Relaxed structures: Al0.375Ga0.625Sb/InAs0.9375Sb0.0625 on InAs(001)

Each layer is strained to the substrate's lattice, and an alloy is one quasirandom cell.

A superlattice of the two layers (Al9As23Ga15In24Sb25), relaxed in r2SCAN:
96
Lattice="8.6069 0 0 0 8.6069 0 0 0 36.955" pbc="T T T"
Ga 0 4.318 0.789
Ga 4.303 4.31 0.764
Al 0 8.588 0.763
Ga 4.303 8.6 0.772
Sb 2.159 4.311 2.31
Sb 6.448 4.311 2.31
Sb 2.157 8.594 2.313
Sb 6.45 8.594 2.313
Al 2.158 2.15 3.854
Al 6.449 2.15 3.854
Ga 2.162 6.45 3.854
Ga 6.445 6.45 3.854
Sb 0 2.149 5.401
Sb 4.303 2.159 5.417
Sb 4.303 6.448 5.407
Sb 0 6.456 5.386
Al 0 4.307 6.947
Ga 4.303 4.307 6.957
Al 0 8.602 6.955
Al 4.303 8.605 6.963
Sb 2.16 4.305 8.498
Sb 6.447 4.305 8.498
Sb 2.15 8.604 8.514
Sb 6.457 8.604 8.514
Ga 2.157 2.159 10.045
Ga 6.45 2.159 10.045
Ga 2.157 6.448 10.045
Ga 6.45 6.448 10.045
Sb 0 2.16 11.578
Sb 4.303 2.152 11.587
Sb 0 6.444 11.569
Sb 4.303 6.454 11.583
Ga 0 4.308 13.118
Ga 4.303 4.307 13.12
Al 0 8.599 13.12
Ga 4.303 8.603 13.121
Sb 2.152 4.306 14.659
Sb 6.455 4.306 14.659
Sb 2.159 8.6 14.667
Sb 6.447 8.6 14.667
Al 2.154 2.152 16.22
Al 6.452 2.152 16.22
Ga 2.164 6.449 16.209
Ga 6.443 6.45 16.209
Sb 0 6.455 17.723
Sb 4.303 6.453 17.744
Sb 0 2.152 17.753
Sb 4.303 2.156 17.755
In 0 4.316 19.502
In 4.303 4.311 19.514
In 0 8.596 19.502
In 4.303 8.602 19.507
As 2.151 4.312 21.034
As 6.456 4.312 21.034
As 2.152 8.601 21.032
As 6.455 8.601 21.032
In 2.16 2.153 22.552
In 6.447 2.153 22.552
In 2.153 6.458 22.574
In 6.454 6.458 22.574
As 0 2.153 24.052
As 4.303 2.154 24.092
As 0 6.457 24.099
As 4.303 6.457 24.105
In 0 0.026 25.597
In 4.303 0.005 25.631
In 0 4.282 25.596
In 4.303 4.303 25.63
As 2.134 0.025 27.139
As 6.472 0.025 27.139
As 2.134 4.281 27.139
As 6.473 4.281 27.139
In 2.063 6.457 28.621
In 6.543 6.457 28.621
In 2.148 2.153 28.711
In 6.459 2.153 28.711
As 0 2.153 30.243
As 4.303 2.153 30.244
As 0 6.456 30.243
Sb 4.303 6.456 30.247
In 0 0.006 31.778
In 0 4.3 31.778
In 4.303 0.092 31.87
In 4.303 4.214 31.869
As 2.128 4.283 33.349
As 6.479 4.283 33.349
As 2.127 0.021 33.35
As 6.48 0.021 33.35
In 2.126 2.153 34.897
In 6.481 2.153 34.897
In 2.151 6.453 34.851
In 6.456 6.453 34.851
As 4.303 2.15 36.407
As 0 6.45 36.399
As 4.303 6.456 36.391
As 0 2.152 36.461
